Relaxed structures: LiS

In LiS, a fraction x of the Li atoms was replaced by Na. Every composition used one cell of 8 atoms with 4 of these sites, and the atoms and the lattice relaxed.

LiS (Fmmm), relaxed in PBEsol (VASP) (doubtful):
{"group": "Fmmm", "cell": {"a": 6.238, "b": 6.24, "c": 8.399}, "sites": [["Li", "8f", 0.25, 0.25, 0.25], ["S", "8i", 0, 0, 0.3753]]}

LiS (started in Fmmm), relaxed in vdW-DF3-opt1 (Quantum ESPRESSO):
{"group": "I4/mmm", "cell": {"a": 4.405, "c": 8.469}, "sites": [["Li", "4d", 0, 0.5, 0.25], ["S", "4e", 0, 0, 0.3751]]}

LiS (started in Fmmm), relaxed in r2SCAN (GPAW):
{"group": "I4/mmm", "cell": {"a": 4.438, "c": 8.517}, "sites": [["Li", "4d", 0, 0.5, 0.25], ["S", "4e", 0, 0, 0.3766]]}

LiS (Fmmm), relaxed in optB88-vdW (SIESTA):
{"group": "Fmmm", "cell": {"a": 6.373, "b": 6.373, "c": 8.473}, "sites": [["Li", "8f", 0.25, 0.25, 0.25], ["S", "8i", 0, 0, 0.3726]]}

NaLi3S4 (C222), relaxed in vdW-DF3-opt1 (Quantum ESPRESSO):
{"group": "C222", "cell": {"a": 6.398, "b": 8.226, "c": 6.78}, "sites": [["Li", "2a", 0, 0, 0], ["Li", "2c", 0, 0.5, 0.5], ["Li", "2d", 0, 0, 0.5], ["Na", "2b", 0, 0.5, 0], ["S", "8l", 0.2201, 0.1229, 0.2628]]}

NaLi3S4 (C222), relaxed in r2SCAN (GPAW):
{"group": "C222", "cell": {"a": 6.508, "b": 8.381, "c": 6.694}, "sites": [["Li", "2a", 0, 0, 0], ["Li", "2c", 0, 0.5, 0.5], ["Li", "2d", 0, 0, 0.5], ["Na", "2b", 0, 0.5, 0], ["S", "8l", 0.2273, 0.1254, 0.2641]]}

NaLi3S4 (C222), relaxed in optB88-vdW (SIESTA):
{"group": "C222", "cell": {"a": 6.592, "b": 8.305, "c": 6.788}, "sites": [["Li", "2a", 0, 0, 0], ["Li", "2c", 0, 0.5, 0.5], ["Li", "2d", 0, 0, 0.5], ["Na", "2b", 0, 0.5, 0], ["S", "8l", 0.2269, 0.1208, 0.2627]]}

NaLiS2 (I-4m2), relaxed in PBEsol (VASP):
{"group": "I-4m2", "cell": {"a": 4.877, "c": 8.423}, "sites": [["Li", "2d", 0, 0.5, 0.75], ["Na", "2c", 0, 0.5, 0.25], ["S", "4e", 0, 0, 0.3751]]}

NaLiS2 (I-4m2), relaxed in vdW-DF3-opt1 (Quantum ESPRESSO):
{"group": "I-4m2", "cell": {"a": 4.881, "c": 8.473}, "sites": [["Li", "2d", 0, 0.5, 0.75], ["Na", "2c", 0, 0.5, 0.25], ["S", "4e", 0, 0, 0.3746]]}

NaLiS2 (started in I-4m2), relaxed in r2SCAN (GPAW):
{"group": "F222", "cell": {"a": 6.905, "b": 6.906, "c": 8.551}, "sites": [["Li", "4c", 0.25, 0.25, 0.25], ["Na", "4d", 0.25, 0.25, 0.75], ["S", "8g", 0, 0, 0.3764]]}

NaLiS2 (I-4m2), relaxed in optB88-vdW (SIESTA):
{"group": "I-4m2", "cell": {"a": 4.948, "c": 8.429}, "sites": [["Li", "2c", 0, 0.5, 0.25], ["Na", "2d", 0, 0.5, 0.75], ["S", "4e", 0, 0, 0.3711]]}

Na3LiS4 (C222), relaxed in vdW-DF3-opt1 (Quantum ESPRESSO):
{"group": "C222", "cell": {"a": 6.961, "b": 8.263, "c": 7.263}, "sites": [["Li", "2d", 0, 0, 0.5], ["Na", "2a", 0, 0, 0], ["Na", "2b", 0, 0.5, 0], ["Na", "2c", 0, 0.5, 0.5], ["S", "8l", 0.2219, 0.1232, 0.2677]]}

Na3LiS4 (C222), relaxed in r2SCAN (GPAW):
{"group": "C222", "cell": {"a": 7.014, "b": 8.399, "c": 7.197}, "sites": [["Li", "2d", 0, 0, 0.5], ["Na", "2a", 0, 0, 0], ["Na", "2b", 0, 0.5, 0], ["Na", "2c", 0, 0.5, 0.5], ["S", "8l", 0.2263, 0.1254, 0.2662]]}

Na3LiS4 (C222), relaxed in optB88-vdW (SIESTA):
{"group": "C222", "cell": {"a": 7.091, "b": 8.29, "c": 7.282}, "sites": [["Li", "2d", 0, 0, 0.5], ["Na", "2a", 0, 0, 0], ["Na", "2b", 0, 0.5, 0], ["Na", "2c", 0, 0.5, 0.5], ["S", "8l", 0.2269, 0.1201, 0.2654]]}

NaS (I4/mmm), relaxed in PBEsol (VASP) (doubtful):
{"group": "I4/mmm", "cell": {"a": 5.177, "c": 8.486}, "sites": [["Na", "4d", 0, 0.5, 0.25], ["S", "4e", 0, 0, 0.3755]]}

NaS (I4/mmm), relaxed in vdW-DF3-opt1 (Quantum ESPRESSO):
{"group": "I4/mmm", "cell": {"a": 5.187, "c": 8.48}, "sites": [["Na", "4d", 0, 0.5, 0.25], ["S", "4e", 0, 0, 0.3741]]}

NaS (I4/mmm), relaxed in r2SCAN (GPAW):
{"group": "I4/mmm", "cell": {"a": 5.177, "c": 8.571}, "sites": [["Na", "4d", 0, 0.5, 0.25], ["S", "4e", 0, 0, 0.3762]]}

NaS (I4/mmm), relaxed in optB88-vdW (SIESTA):
{"group": "I4/mmm", "cell": {"a": 5.235, "c": 8.429}, "sites": [["Na", "4d", 0, 0.5, 0.25], ["S", "4e", 0, 0, 0.3706]]}
